Relaxed crystal structures

Cu2MgSnTe4 (I-42m), relaxed in r2SCANh:
{"group": "I-42m", "cell": {"a": 6.228, "c": 12.331}, "sites": [["Cu", "4d", 0, 0.5, 0.25], ["Mg", "2a", 0, 0, 0], ["Sn", "2b", 0, 0, 0.5], ["Te", "8i", 0.2511, 0.2511, 0.1391]]}

Mg2CdZn2Te5 (I-4m2), relaxed in r2SCAN+rVV10:
{"group": "I-4m2", "cell": {"a": 4.446, "c": 31.845}, "sites": [["Mg", "4e", 0, 0, 0.1979], ["Cd", "2a", 0, 0, 0], ["Zn", "4e", 0, 0, 0.4005], ["Te", "2c", 0, 0.5, 0.25], ["Te", "4f", 0, 0.5, 0.0538], ["Te", "4f", 0, 0.5, 0.6456]]}

Mg2CdZn2Te5 (C2), relaxed in r2SCAN+rVV10:
{"group": "C2", "cell": {"a": 14.033, "b": 6.315, "c": 9.943, "beta": 134.52}, "sites": [["Cd", "2a", 0, 0, 0], ["Mg", "4c", 0.4035, -0.0019, 0.2064], ["Zn", "4c", 0.8016, -0.0016, 0.4049], ["Te", "4c", 0.207, 0.2655, 0.112], ["Te", "4c", 0.6122, 0.246, 0.316], ["Te", "2b", 0, 0.2267, 0.5]]}

MgCdZn2Te4 (I-42m), relaxed in r2SCAN+rVV10:
{"group": "I-42m", "cell": {"a": 6.249, "c": 12.684}, "sites": [["Mg", "2a", 0, 0, 0], ["Cd", "2b", 0, 0, 0.5], ["Zn", "4d", 0, 0.5, 0.25], ["Te", "8i", 0.2469, 0.2469, 0.134]]}
